Relaxed structures: amorphous SiO2/HfO2 with an oxide layer of 75% Dy and 25% Mg

Each slab has the added oxide between SiO2 below and HfO2 above. Learned potentials melted, quenched and relaxed it. DFT then relaxed only its middle, for up to 12 steps.

A slab (Dy6Hf24Mg2O107Si24), relaxed in r2SCAN:
163
Lattice="10.5 0 0 0 10.5 0 0 0 29" pbc="T T F"
O 3.771 7.743 5.364
O 9.585 5.311 5.468
O 9.933 0.17 5.642
O 9.465 2.635 5.591
O 1.26 6.575 5.641
O 5.697 9.625 5.645
O 1.648 9.165 5.742
O 7.476 1.032 6.005
O 9.752 8.157 6.021
O 6.062 6.858 6.135
Si 2.315 7.725 6.06
Si 10.224 6.617 6.206
Si 5.131 8.196 6.151
O 4.958 1.707 6.341
Si 9.016 1.282 6.358
Si 9.757 3.975 6.396
Si 0.182 9.459 6.358
Si 6.038 0.501 6.467
O 5.662 4.224 6.71
O 0.708 3.971 7.113
Si 4.71 3.021 7.279
O 3.136 3.356 7.307
Si 5.891 5.716 7.309
O 8.655 4.036 7.584
O 2.402 7.455 7.67
O 4.741 8.423 7.722
O 9.818 6.382 7.777
O 0.458 9.829 7.934
O 6.136 0.165 8.027
O 9.345 1.273 7.979
Si 1.774 3.389 8.178
O 4.539 5.926 8.201
O 7.151 5.95 8.298
Si 8.667 5.42 8.418
Si 3.788 7.325 8.477
O 1.317 1.88 8.609
Si 0.189 0.711 8.768
O 5.104 2.772 8.824
O 1.905 4.431 9.412
Si 6.385 10.431 9.585
O 7.662 9.473 9.82
O 9.065 5.275 9.975
O 3.503 7.703 10.01
O 0.095 0.257 10.332
O 6.651 1.326 10.333
Si 5.654 2.633 10.341
O 5.097 9.779 10.328
O 2.554 10.085 10.796
O 6.604 3.801 10.898
O 9.33 7.841 10.937
Si 3.8 9.054 10.885
Si 1.746 4.751 10.972
Si 9.61 6.28 11.096
O 0.731 6.042 11.216
Si 7.98 8.749 11.241
O 4.389 2.388 11.299
Si 1.119 10.263 11.521
O 1.305 3.35 11.671
O 3.003 5.261 11.834
O 6.847 7.797 11.754
O 8.286 9.963 12.349
O 3.906 8.479 12.406
O 0.898 8.913 12.437
O 8.971 5.68 12.489
O 1.079 0.946 12.658
Dy 7.643 3.587 12.694
Si 0.647 2.512 12.948
O 9.599 2.757 13.032
Dy 3.622 3.334 12.959
Dy 2.287 7.076 13.024
Mg 5.676 8.207 13.136
Si 7.608 0.102 13.711
O 6.939 1.592 13.684
O 5.648 4.076 13.787
Si 9.465 6.048 14.025
O 0.578 5.915 14.127
O 1.597 3.024 14.192
O 5.867 6.757 14.427
O 6.63 9.465 14.363
O 9.058 7.543 14.467
Dy 0.109 9.279 14.522
O 3.964 1.831 14.611
O 3.528 5.383 14.553
O 8.89 0.282 14.702
Si 5.171 5.353 14.737
O 8.603 4.89 14.832
O 2.131 8.326 15.024
Mg 7.304 7.838 15.384
O 0.769 0.66 15.527
Dy 5.825 2.413 15.556
Dy 1.632 4.783 15.8
Hf 2.583 1.422 15.978
O 5.655 4.722 16.174
Hf 9.479 0.98 16.517
Hf 8.592 4.928 16.844
Hf 2.914 8.259 16.842
O 9.548 9.379 16.75
O 7.47 1.678 17.008
O 1.803 2.891 17.023
O 10.334 5.687 17.039
O 7.531 6.67 16.992
O 2.312 6.343 17.139
O 4.797 7.581 17.077
O 4.441 2.001 17.196
O 3.083 10.351 17.246
O 9.635 3.031 17.275
Hf 5.761 6.057 17.889
O 0.249 0.696 18.213
O 1.357 8.44 18.189
O 7.324 4.369 18.351
Hf 10.085 9.313 18.63
O 4.485 4.706 18.652
Hf 0.848 6.488 18.654
Hf 4.087 1.002 18.794
Hf 0.568 2.619 18.821
Hf 7.498 2.489 18.894
O 8.227 10.092 18.949
O 1.277 4.5 19.066
O 5.189 9.894 19.115
O 9.645 7.417 19.436
Hf 6.771 8.952 19.495
O 6.07 7.073 19.644
O 5.761 1.925 19.701
O 2.468 2.067 19.671
O 9.265 2.209 19.769
Hf 3.135 4.609 19.891
O 2.475 6.538 19.869
O 0.526 3.271 21.386
O 4.032 3.27 21.38
O 7.53 3.271 21.383
O 0.531 8.521 21.396
O 4.033 8.522 21.396
O 7.534 8.524 21.397
O 0.53 0.744 21.583
O 4.031 0.742 21.582
O 7.531 0.743 21.59
O 0.532 5.995 21.584
O 4.032 5.996 21.579
O 7.531 5.998 21.584
Hf 2.281 1.86 21.866
Hf 5.781 1.858 21.868
Hf 9.28 1.861 21.872
Hf 2.282 7.113 21.877
Hf 5.781 7.113 21.876
Hf 9.282 7.114 21.878
Hf 0.531 4.524 22.97
Hf 4.031 4.523 22.965
Hf 7.529 4.522 22.968
Hf 0.531 9.778 22.979
Hf 4.03 9.777 22.979
Hf 7.531 9.775 22.983
O 2.282 3.231 23.335
O 5.78 3.229 23.337
O 9.277 3.231 23.343
O 2.281 0.427 23.401
O 5.777 0.424 23.404
O 9.282 0.426 23.404
O 2.283 5.671 23.398
O 5.779 5.67 23.397
O 9.281 5.671 23.398
O 2.281 8.483 23.35
O 5.782 8.481 23.352
O 9.284 8.483 23.353

A slab (Dy6Hf24Mg2O107Si24), relaxed in r2SCAN:
163
Lattice="10.5 0 0 0 10.5 0 0 0 29" pbc="T T F"
O 0.125 0.099 5.225
O 0.422 7.996 5.282
O 2.744 9.601 5.432
O 8.546 9.056 5.529
O 8.246 1.367 5.649
Si 1.164 9.407 5.691
O 7.656 3.997 5.834
O 8.871 6.288 5.792
Si 9.131 0.048 5.932
Si 9.46 7.758 6.012
O 4.395 0.877 6.382
O 6.388 6.367 6.369
O 4.925 8.612 6.447
Si 7.792 2.586 6.639
Si 7.702 5.45 6.568
Si 3.871 9.848 6.617
O 3.899 6.18 7.089
Si 5.206 7.167 7.13
O 3.931 3.467 7.193
O 6.352 2.299 7.293
O 1.158 9.436 7.302
Si 4.771 2.083 7.425
O 9.624 7.905 7.648
O 9.299 10.493 7.561
O 8.867 2.793 7.85
Si 3.706 4.853 8.025
Si 10.282 9.322 8.109
O 7.91 5.144 8.174
O 3.472 9.816 8.204
O 2.251 5.004 8.724
O 5.641 7.363 8.695
O 4.45 1.598 8.938
Si 8.786 3.986 8.961
O 4.889 4.876 9.145
O 10.329 4.36 9.328
Si 3.734 0.261 9.499
O 0.03 9.537 9.704
Si 5.196 6.306 9.84
Si 1.267 4.736 9.993
O 2.256 0.523 10.191
O 10.124 1.571 10.25
O 8.143 3.341 10.3
O 3.805 6.801 10.529
Si 0.669 0.349 10.552
O 7.511 0.799 10.648
O 4.862 10.193 10.559
O 2.158 3.712 10.93
O 6.394 6.211 10.902
O 9.058 7.107 10.933
Si 8.674 1.954 10.984
O 0.901 5.91 11.065
O 7.108 8.861 11.301
Si 6.355 10.333 11.284
Mg 9.474 8.892 11.502
Si 10.074 6.401 11.91
Si 6.623 7.406 11.972
O 0.324 10.396 12.047
Si 3.574 7.003 12.139
Si 2.627 3.959 12.493
O 5.086 7.648 12.541
O 8.857 2.044 12.573
O 3.153 5.518 12.718
O 2.719 8.233 12.661
O 6.023 0.203 12.808
O 0.083 7.708 12.857
O 3.846 3.008 13.023
O 9.582 5.371 13.057
O 7.469 7.075 13.246
O 1.379 3.486 13.414
Dy 4.085 9.647 13.577
Dy 0.45 1.155 13.936
O 2.731 0.888 14.149
Dy 7.305 1.657 14.158
Si 3.7 2.17 14.446
Mg 0.503 4.87 14.381
Si 0.308 7.826 14.486
O 6.766 4.191 14.588
Hf 7.977 5.708 14.588
O 9.073 0.488 14.81
O 5.174 1.648 14.881
O 0.596 9.376 14.902
O 1.19 6.627 15.172
O 9.309 7.614 15.178
O 4.737 8.507 15.193
O 9.436 4.522 15.448
O 3.309 3.097 15.748
O 7.096 9.528 15.906
O 0.561 2.401 16.008
O 6.775 6.781 16.013
Si 6.039 8.269 16.045
Hf 9.246 9.464 16.142
O 7.593 2.343 16.263
Dy 5.664 3.333 16.429
Hf 9.303 3.156 16.801
Hf 1.971 2.917 17.406
Dy 1.64 6.746 17.502
O 0.275 8.812 17.52
O 9.044 0.6 17.617
O 3.076 1.098 17.707
O 5.661 8.272 17.667
O 2.795 4.837 17.759
O 8.271 4.919 17.827
O 8.255 8.279 17.868
O 2.903 8.478 17.898
O 5.561 4.908 17.954
O 0.285 4.061 18.063
Dy 6.901 10.43 18.06
O 5.716 1.859 18.222
Hf 6.917 6.49 18.205
Hf 1.698 10.125 18.326
O 0.873 1.589 18.623
O 0.186 6.615 19.123
Hf 4.091 5.032 19.335
Hf 4.255 1.265 19.376
Hf 9.523 4.922 19.392
Hf 4.324 8.345 19.377
Hf 9.583 8.321 19.356
Hf 9.65 1.116 19.498
O 5.399 10.061 19.567
O 8.77 2.98 19.747
O 5.499 6.688 19.657
O 3.317 3.108 19.766
O 2.96 6.631 19.832
O 0.32 9.903 19.808
O 8.225 6.566 19.881
O 2.946 10.085 19.913
O 8.23 10.099 19.905
O 4.194 1.319 21.531
O 9.447 1.32 21.543
O 4.195 4.826 21.536
O 9.446 4.823 21.544
O 4.194 8.319 21.533
O 9.447 8.317 21.543
O 1.668 1.319 21.729
O 6.919 1.32 21.733
O 1.665 4.823 21.723
O 6.92 4.821 21.733
O 1.664 8.316 21.729
O 6.918 8.32 21.735
Hf 2.784 3.072 22.011
Hf 8.037 3.07 22.023
Hf 2.785 6.57 22.016
Hf 8.037 6.572 22.027
Hf 2.782 10.068 22.013
Hf 8.035 10.07 22.025
Hf 0.202 1.318 23.124
Hf 5.445 1.319 23.117
Hf 0.203 4.819 23.125
Hf 5.448 4.82 23.121
Hf 0.2 8.317 23.127
Hf 5.444 8.32 23.121
O 1.349 3.072 23.54
O 4.152 3.071 23.485
O 6.593 3.07 23.545
O 9.406 3.07 23.498
O 1.349 6.565 23.547
O 4.15 6.579 23.494
O 6.592 6.568 23.549
O 9.404 6.576 23.503
O 1.35 10.067 23.546
O 4.151 10.071 23.486
O 6.593 10.07 23.549
O 9.408 10.072 23.496

A slab (Dy6Hf24Mg2O107Si24), relaxed in r2SCAN:
163
Lattice="10.5 0 0 0 10.5 0 0 0 29" pbc="T T F"
O 7.008 1.477 5.302
O 7.602 4.289 5.335
O 7.91 9.407 5.387
O 3.692 1.853 5.502
O 3.615 4.779 5.602
O 8.846 6.849 5.56
O 2.352 7.379 5.678
O 5.194 10.15 5.706
O 0.074 8.82 5.91
Si 6.789 10.482 5.946
O 2.514 9.981 6.004
Si 7.038 2.917 6.072
Si 9.007 8.393 6.113
Si 7.943 5.652 6.207
Si 3.836 0.393 6.256
Si 3.943 3.288 6.256
Si 2.973 6.073 6.425
Si 1.629 8.667 6.398
O 6.534 6.389 6.519
O 5.534 3.272 6.612
O 8.116 2.613 7.238
O 1.665 5.462 7.176
O 4.109 6.675 7.431
O 2.869 3.189 7.486
O 8.678 5.124 7.571
O 6.96 10.434 7.567
O 8.649 8.45 7.711
O 0.127 3.354 7.79
O 3.984 0.674 7.861
Si 5.672 6.67 7.851
Si 1.584 4.051 7.954
O 1.655 8.47 8.024
Si 9.042 3.619 8.085
O 6.181 8.06 8.546
Si 7.398 9.168 8.487
O 5.913 5.393 8.819
Si 3.49 0.556 9.368
O 8.617 3.364 9.641
O 1.939 4.193 9.566
Si 1.5 8.812 9.591
O 2.38 1.662 9.77
O 0.104 9.535 9.911
O 2.827 9.693 9.898
O 7.957 9.781 9.862
O 4.898 0.776 10.084
Si 6.352 5.797 10.354
Si 2.486 3.051 10.605
O 7.604 6.816 10.6
O 1.677 7.549 10.595
Si 9.296 9.915 10.822
Si 7.822 3.214 11.049
O 5.041 6.471 11.03
O 4.094 3.025 11.171
O 6.757 4.488 11.204
O 6.727 2.024 11.313
Si 5.131 1.712 11.363
O 9.532 0.793 11.575
O 9.002 8.718 11.901
O 1.679 3.062 11.981
Si 7.86 7.602 12.039
Si 2.182 7.27 12.101
O 8.748 3.402 12.333
O 2.58 5.791 12.373
Si 5.049 7.343 12.406
O 3.627 8.221 12.419
O 6.376 8.292 12.389
O 4.734 0.721 12.604
Dy 10.49 2.131 13.008
O 8.254 6.569 13.203
O 1.148 7.93 13.172
Dy 3.427 4.176 13.505
O 1.467 0.541 13.626
O 5.138 6.323 13.648
Hf 3.132 10.137 13.603
Dy 7.178 4.502 13.699
O 5.366 3.286 13.762
Dy 5.897 1.33 14.534
O 1.851 3.333 14.786
Si 1.217 7.939 14.822
O 3.747 0.859 14.943
O 7.619 2.627 14.912
O 9.409 4.439 15.032
O 2.526 8.841 15.11
O 1.074 6.376 15.326
Dy 9.063 6.557 15.313
O 10.063 1.866 15.419
O 3.625 5.253 15.457
O 6.995 5.795 15.502
O 10.348 8.525 15.536
Si 8.956 3.035 15.714
O 5.408 8.569 15.708
Dy 1.812 1.368 15.826
Hf 5.226 6.619 15.756
Hf 1.881 4.734 16.256
O 5.812 0.681 16.578
O 8.749 3.161 17.32
O 1.039 3.045 17.369
O 8.979 7.224 17.395
O 0.785 0.161 17.484
O 3.345 0.212 17.53
O 3.526 3.473 17.521
O 4.006 7.25 17.506
O 8.781 0.024 17.558
Hf 10.034 8.911 17.628
Hf 4.935 9.27 17.573
Hf 4.862 1.808 17.946
Hf 10.001 1.702 18.037
O 1.591 5.491 18.146
O 6.392 5.946 18.111
Mg 4.936 4.711 18.387
O 6.067 3.171 18.546
O 6.613 8.648 18.46
O 1.192 8.495 18.728
O 5.641 0.342 19.045
Hf 7.778 6.889 19.03
Hf 2.655 7.026 19.021
Hf 2.165 3.427 19.108
Mg 7.838 3.613 19.132
Hf 2.153 10.472 19.11
Hf 7.536 10.368 19.177
O 0.936 1.74 19.503
O 3.608 8.887 19.521
O 8.661 1.708 19.567
O 3.457 1.821 19.571
O 8.798 5.276 19.631
O 8.949 8.806 19.552
O 3.564 5.215 19.651
O 2.359 0.026 21.242
O 7.609 0.009 21.242
O 2.36 3.52 21.235
O 7.609 3.509 21.236
O 2.359 7.028 21.239
O 7.609 7.012 21.24
O 4.888 0.017 21.435
O 10.138 0.019 21.438
O 4.888 3.517 21.431
O 10.138 3.516 21.437
O 4.888 7.02 21.433
O 10.136 7.021 21.439
Hf 3.773 1.767 21.721
Hf 9.024 1.766 21.723
Hf 3.776 5.268 21.717
Hf 9.026 5.266 21.722
Hf 3.772 8.769 21.724
Hf 9.022 8.768 21.726
Hf 1.109 0.021 22.829
Hf 6.358 0.012 22.826
Hf 1.114 3.519 22.824
Hf 6.361 3.511 22.821
Hf 1.111 7.022 22.826
Hf 6.359 7.012 22.824
O 2.407 1.775 23.197
O 5.212 1.765 23.248
O 7.653 1.76 23.194
O 2.409 5.272 23.19
O 5.216 5.265 23.245
O 7.658 5.256 23.195
O 10.469 5.271 23.248
O 2.404 8.773 23.199
O 7.653 8.757 23.2
O 10.463 1.771 23.254
O 5.211 8.765 23.252
O 10.461 8.774 23.255

A slab (Dy6Hf24Mg2O107Si24), relaxed in r2SCAN:
163
Lattice="10.5 0 0 0 10.5 0 0 0 29" pbc="T T F"
O 0.666 5.363 5.332
O 9.705 2.914 5.414
O 2.442 7.147 5.702
O 10.183 0.298 5.841
O 4.953 0.424 5.773
O 7.594 1.298 5.852
O 0.193 8.203 5.938
O 2.316 9.972 5.939
Si 10.303 4.247 6.147
Si 9.18 1.547 6.191
O 4.221 5.457 6.18
Si 0.956 6.766 6.155
O 5.508 2.968 6.308
O 6.653 5.391 6.445
O 4.506 8.368 6.4
Si 0.749 9.684 6.404
Si 6.073 1.426 6.455
Si 3.874 9.891 6.475
O 9.153 5.271 6.606
Si 3.725 6.947 6.638
Si 5.353 4.503 6.825
O 0.578 3.699 7.469
Si 7.882 5.614 7.451
O 9.308 1.839 7.789
O 0.909 6.389 7.755
O 6.154 0.969 8.02
O 0.769 9.697 8.037
O 3.804 10.355 8.039
O 7.91 7.113 8.101
O 3.369 6.848 8.234
O 5.13 4.514 8.446
Si 10.492 2.656 8.564
O 7.689 4.542 8.672
O 1.204 1.643 8.942
Si 2.011 6.292 8.94
Si 4.909 0.551 8.989
Si 1.116 0.065 9.411
O 4.199 1.947 9.53
Si 6.318 4.77 9.552
O 9.81 3.429 9.779
O 1.24 5.107 9.831
Si 7.98 7.088 9.774
O 9.307 6.164 10.138
O 6.606 6.225 10.203
O 2.414 7.184 10.243
O 2.378 10.17 10.291
O 5.529 10.311 10.28
Si 10.232 4.866 10.416
O 7.989 8.504 10.464
O 10.378 10.389 10.582
O 5.862 3.752 10.737
Si 4.468 2.864 10.817
O 3.255 3.865 11.24
Dy 7.526 10.258 11.548
Si 2.178 7.41 11.789
O 0.714 8.116 11.808
Dy 3.893 10.308 11.848
O 7.955 2.169 12.048
O 10.043 4.449 11.993
Si 0.338 9.691 12.001
O 4.725 1.924 12.1
O 3.204 8.347 12.542
O 2.205 5.933 12.614
Si 8.945 3.333 12.685
Si 2.991 4.436 12.749
O 1.373 0.051 12.942
O 9.492 9.485 12.973
O 6.102 9.694 13.052
O 7.838 4.396 13.289
Dy 6.154 3.05 13.37
O 4.423 4.647 13.511
O 1.974 3.622 13.696
O 9.876 2.627 13.759
O 3.958 0.085 14.076
O 9.108 6.996 14.11
Si 9.823 8.418 14.281
Dy 0.628 5.662 14.39
Mg 2.482 9.234 14.371
Dy 1.068 1.688 14.482
O 0.903 7.975 14.472
Si 5.236 9.642 14.457
Mg 7.974 5.596 14.816
O 4.482 8.217 14.814
O 7.12 2.294 15.094
Dy 4.35 6.166 15.226
O 9.39 9.279 15.562
O 9.591 4.898 15.739
O 6.073 10.053 15.758
O 1.935 0.14 15.895
O 6.318 5.396 15.882
O 2.288 5.557 15.908
O 9.661 1.466 16.154
Si 8.142 2.079 16.252
Hf 9.428 10.142 17.289
O 7.618 0.965 17.384
O 8.005 3.332 17.398
O 4.341 6.223 17.497
O 4.339 0.987 17.56
O 0.906 3.589 17.617
O 4.23 8.924 17.608
O 4.276 3.772 17.702
Hf 9.636 4.786 17.666
O 7.774 8.994 17.745
Hf 2.661 10.244 17.652
Hf 5.941 10.18 17.733
O 0.736 9.306 17.833
Hf 2.518 5.024 17.86
Hf 6.036 5.043 17.876
O 8.049 5.971 18.138
O 0.443 6.222 18.074
O 9.653 1.126 18.985
O 2.338 1.209 19.015
Hf 4.29 2.318 19.084
Hf 4.274 7.585 19.134
Hf 7.792 2.191 19.201
Hf 0.748 2.399 19.229
Hf 7.665 7.654 19.2
Hf 0.902 7.813 19.188
O 2.575 6.468 19.293
O 6.076 1.135 19.357
O 5.955 6.425 19.37
O 6.185 3.654 19.509
O 9.513 3.692 19.611
O 5.991 8.929 19.591
O 2.602 8.979 19.622
O 2.543 3.678 19.655
O 9.519 8.5 19.667
O 0.794 2.492 21.296
O 4.297 2.489 21.291
O 7.796 2.493 21.291
O 0.803 7.742 21.278
O 4.297 7.74 21.289
O 7.796 7.743 21.282
O 0.802 5.017 21.48
O 4.3 5.017 21.481
O 7.8 5.02 21.479
O 0.801 10.272 21.475
O 4.302 10.268 21.488
O 7.799 10.27 21.482
Hf 2.551 3.901 21.775
Hf 6.05 3.903 21.77
Hf 9.549 3.905 21.776
Hf 2.549 9.154 21.767
Hf 6.05 9.155 21.772
Hf 9.55 9.157 21.761
Hf 0.799 1.237 22.876
Hf 4.301 1.24 22.877
Hf 7.8 1.241 22.875
Hf 0.803 6.494 22.864
Hf 4.301 6.488 22.872
Hf 7.801 6.493 22.867
O 6.048 2.534 23.246
O 2.544 7.786 23.242
O 6.053 7.783 23.244
O 9.551 7.788 23.232
O 2.546 0.091 23.296
O 6.053 0.091 23.303
O 9.552 0.093 23.292
O 2.549 2.533 23.251
O 9.543 2.537 23.253
O 2.552 5.343 23.297
O 6.051 5.341 23.295
O 9.552 5.348 23.294

A slab (Dy6Hf24Mg2O107Si24), relaxed in r2SCAN:
163
Lattice="10.5 0 0 0 10.5 0 0 0 29" pbc="T T F"
O 9.567 7.525 5.141
O 6.724 8.22 5.12
O 1.742 6.793 5.597
O 4.538 7.1 5.641
Si 8.147 7.855 5.909
Si 0.199 6.823 6.12
Si 5.357 8.448 6.059
O 7.968 3.675 6.29
O 10.166 5.298 6.369
Si 3.17 6.574 6.37
O 4.016 9.436 6.4
O 6.979 1.038 6.582
O 5.403 3.307 6.57
O 3.407 5.007 6.621
O 8.493 9.266 6.691
O 7.877 6.436 6.754
Si 6.842 2.643 6.918
Si 8.683 5.002 6.975
O 6.141 8.973 7.415
Si 7.304 10.127 7.403
Si 4.506 4.257 7.537
O 0.11 7.643 7.522
O 3.148 7.397 7.774
Si 3.329 9.028 7.849
O 1.824 9.548 8.098
O 6.963 2.756 8.528
O 3.683 3.305 8.548
O 8.854 4.557 8.549
O 5.345 5.358 8.45
Si 0.592 8.653 8.685
O 7.638 0.006 8.93
O 9.391 1.949 9.175
O 4.172 9.455 9.165
O 10.077 9.801 9.169
Si 8.345 3.197 9.297
Si 9.024 0.429 9.652
Si 3.186 3.932 10.004
O 2.006 5.084 10.002
Si 5.298 5.837 9.979
O 1.086 7.656 9.952
O 4.352 7.112 10.251
O 6.804 6.256 10.365
Si 4.599 8.703 10.504
O 4.561 4.579 10.752
O 2.903 2.694 10.945
O 8.1 3.29 10.888
Si 1.405 6.347 10.913
O 6.179 8.814 10.872
O 8.656 0.566 11.237
Si 7.021 7.532 11.373
O 8.582 7.854 11.53
O 3.676 9.28 11.676
O 0.981 1.053 11.787
O 10.499 6.083 11.77
Si 7.975 1.967 11.927
O 2.465 6.5 12.129
Si 1.948 2.227 12.218
O 6.446 1.826 12.291
Si 9.587 7.185 12.627
O 1.244 3.552 12.8
O 6.389 6.97 12.753
Dy 4.864 3.124 12.895
O 9.065 2.216 13.08
O 3.152 1.744 13.204
Dy 10.41 0.079 13.306
Si 3.584 9.217 13.28
O 10.404 8.282 13.417
O 8.708 6.083 13.575
Dy 9.909 4.043 13.67
O 6.628 4.428 13.736
Si 3.035 6.327 13.652
O 3.982 7.689 13.797
O 2.092 9.52 13.831
Si 7.045 5.982 13.858
O 3.964 5.069 13.966
O 4.688 10.088 14.07
O 7.758 8.61 14.416
O 1.847 6.578 14.758
O 8.987 0.462 15.042
O 1.089 1.042 15.064
Dy 3.291 0.951 15.227
O 4.602 2.754 15.194
O 6.368 6.362 15.284
Dy 5.66 8.482 15.364
Si 8.484 9.503 15.532
Hf 1.435 8.345 15.552
O 9.979 3.509 15.739
Hf 5.466 4.444 15.736
O 9.984 8.928 16.137
O 3.214 9.193 16.111
Hf 10.271 1.647 16.379
O 7.044 3.654 16.433
O 7.181 9.644 16.534
O 1.462 7.961 17.62
O 5.053 4.96 17.74
O 5.168 7.899 17.688
O 9.141 0.557 17.767
Dy 10.392 4.428 17.803
O 0.815 2.46 17.883
O 1.811 5.341 17.936
O 1.612 10.46 17.924
O 8.488 5.673 17.977
O 4.957 10.495 17.952
Hf 3.265 9.256 18.197
Hf 7.174 4.098 18.35
Mg 3.269 4.184 18.411
O 8.539 8.487 18.383
Hf 6.636 9.158 18.429
Hf 10.398 9.361 18.354
O 8.904 3.159 18.876
O 3.437 2.413 18.989
O 6.559 2.36 19.155
Mg 1.699 1.348 19.414
Hf 5.044 6.51 19.416
Hf 4.893 1.285 19.523
Hf 8.503 1.35 19.513
Hf 1.621 6.6 19.48
O 3.35 7.755 19.536
Hf 8.668 6.845 19.58
O 6.676 7.693 19.81
O 0.005 7.899 19.752
O 6.883 0.009 19.931
O 10.364 5.392 19.923
O 10.247 0.2 19.972
O 6.697 5.222 19.97
O 3.397 5.292 20.007
O 3.332 10.44 19.975
O 1.564 1.222 21.626
O 5.075 1.223 21.623
O 8.569 1.229 21.623
O 1.572 6.472 21.619
O 5.067 6.474 21.621
O 8.568 6.477 21.618
O 1.569 3.942 21.814
O 5.068 3.945 21.811
O 8.568 3.949 21.819
O 1.567 9.195 21.816
O 5.068 9.196 21.82
O 8.567 9.2 21.815
Hf 3.318 5.061 22.102
Hf 6.817 5.063 22.101
Hf 10.32 5.061 22.101
Hf 3.317 10.309 22.106
Hf 6.818 10.315 22.108
Hf 10.317 10.315 22.107
Hf 1.567 2.475 23.209
Hf 5.069 2.477 23.206
Hf 8.568 2.476 23.21
Hf 1.567 7.722 23.204
Hf 5.067 7.724 23.207
Hf 8.567 7.727 23.203
O 3.32 1.18 23.576
O 6.822 1.182 23.584
O 10.315 1.181 23.584
O 3.319 3.622 23.632
O 6.816 3.625 23.63
O 10.319 3.624 23.633
O 3.318 6.428 23.576
O 6.817 6.431 23.576
O 10.32 6.431 23.573
O 3.314 8.87 23.635
O 6.818 8.873 23.633
O 10.316 8.872 23.631

A slab (Dy6Hf24Mg2O107Si24), relaxed in r2SCAN:
163
Lattice="10.5 0 0 0 10.5 0 0 0 29" pbc="T T F"
O 8.241 4.316 5.183
O 5.349 4.508 5.315
O 0.232 5.026 5.302
O 10.277 2.437 5.704
O 2.716 5.594 5.716
O 0.695 7.567 5.772
Si 9.689 3.949 5.888
Si 6.854 4.629 5.997
O 0.072 10.287 5.951
O 8.18 1.117 6.145
Si 1.188 6.043 6.12
O 2.595 9.152 6.131
Si 3.985 4.705 6.241
O 5.634 1.477 6.364
Si 0.996 9.025 6.439
Si 9.772 1.103 6.503
O 3.477 3.138 6.48
O 6.851 6.189 6.507
O 5.046 8.304 6.944
Si 7.044 1.832 7.059
O 6.988 3.467 7.149
Si 4.295 1.884 7.177
Si 3.743 9.258 7.281
Si 5.669 6.847 7.447
O 3.729 0.395 7.494
O 9.613 4.097 7.516
O 4.532 5.652 7.491
O 0.929 5.877 7.731
O 0.747 9.041 8.05
O 9.845 1.242 8.154
O 7.288 1.22 8.556
O 4.702 2.615 8.561
Si 10.188 5.199 8.554
O 3.22 8.6 8.674
O 8.946 6.193 8.838
O 6.398 7.083 8.872
Si 1.723 8.397 9.246
Si 8.725 1.36 9.367
Si 7.778 6.956 9.659
O 1.853 6.851 9.806
O 3.063 4.176 9.902
O 0.446 4.69 9.899
Si 4.403 3.219 10.03
O 8.16 8.459 9.95
Si 1.925 5.291 10.309
O 8.908 0.204 10.449
O 8.765 2.686 10.382
O 1.349 9.28 10.543
O 5.585 4.205 10.603
O 6.33 10.408 10.811
O 4.395 1.902 10.997
O 7.46 6.124 11.018
Si 7.798 9.655 11.007
O 3.825 9.767 11.086
Si 4.936 0.393 11.468
Si 6.475 5.015 11.672
Si 2.382 9.472 11.782
O 2.119 5.426 11.9
Si 8.733 2.866 12.021
O 7.611 4.077 12.394
O 7.918 9.058 12.448
O 2.419 8.048 12.594
O 2.053 0.165 12.794
O 8.212 1.534 12.799
O 10.012 3.469 12.793
O 5.577 5.775 12.796
Si 2.01 6.559 13.045
O 4.947 0.446 13.086
Mg 9.399 5.28 13.297
O 0.522 6.431 13.664
Mg 6.998 8.678 14
Hf 3.314 0.983 14.138
O 3.192 6.133 14.132
Si 4.862 6.184 14.215
Si 8.359 1.118 14.367
O 2.351 2.73 14.439
O 5.261 7.68 14.702
O 9.9 0.91 14.821
O 7.308 10.48 14.879
Dy 0.23 3.061 15.125
O 8.327 7.637 15.107
O 9.29 4.784 15.194
O 5.086 4.944 15.249
O 7.758 2.364 15.312
O 4.709 1.998 15.376
O 2.821 10.291 15.58
Hf 3.397 3.882 15.752
Dy 0.191 6.469 15.891
O 1.575 4.721 16.091
Hf 6.267 1.271 16.259
O 1.473 8.147 16.382
Dy 0.613 10.267 16.412
Dy 3.601 8.425 16.465
Dy 7.668 4.439 16.631
Hf 7.707 8.092 16.865
O 0.798 1.995 17.035
O 6.445 6.438 17.106
O 6.053 9.735 17.13
O 9.039 9.575 17.324
O 3.732 3.217 17.524
O 9.138 6.577 17.509
O 6.52 2.66 17.633
O 9.161 3.389 17.931
O 3.866 6.651 18.055
O 3.722 9.783 18.307
O 0.678 10.088 18.614
Hf 0.478 2.857 18.785
Hf 5.781 6.461 18.957
O 7.275 8.01 19.041
Hf 5.691 9.884 19.152
O 7.418 0.44 19.267
O 1.982 4.301 19.289
O 7.28 5.107 19.306
Hf 9.236 9.95 19.282
Hf 3.633 2.893 19.412
Dy 7.78 2.684 19.474
Hf 8.929 6.333 19.486
O 2.1 1.62 19.551
Hf 2.751 6.175 19.617
Hf 2.322 9.936 19.657
O 2.016 7.971 19.809
O 4.861 1.215 19.934
O 9.818 1.452 19.883
O 4.562 4.873 19.946
O 10.03 4.771 19.989
O 9.792 8.146 20.018
O 4.97 8.156 20.021
O 3.441 2.975 21.606
O 8.69 2.969 21.606
O 3.44 6.47 21.606
O 8.689 6.472 21.606
O 3.439 9.969 21.605
O 8.689 9.971 21.607
O 0.72 2.97 21.802
O 5.969 2.97 21.804
O 0.718 6.466 21.803
O 5.968 6.472 21.801
O 0.716 9.969 21.802
O 5.97 9.971 21.803
Hf 4.857 1.22 22.087
Hf 10.105 1.22 22.088
Hf 4.855 4.721 22.089
Hf 10.105 4.718 22.089
Hf 4.855 8.221 22.088
Hf 10.104 8.217 22.088
Hf 2.193 2.969 23.192
Hf 7.442 2.97 23.193
Hf 2.192 6.467 23.192
Hf 7.441 6.47 23.191
Hf 2.191 9.968 23.189
Hf 7.443 9.97 23.193
O 1.048 1.22 23.615
O 3.489 1.221 23.557
O 6.297 1.22 23.618
O 8.739 1.223 23.564
O 1.046 4.718 23.619
O 3.489 4.723 23.564
O 6.295 4.721 23.616
O 8.736 4.721 23.561
O 1.048 8.218 23.613
O 3.49 8.22 23.563
O 6.298 8.222 23.615
O 8.74 8.22 23.564
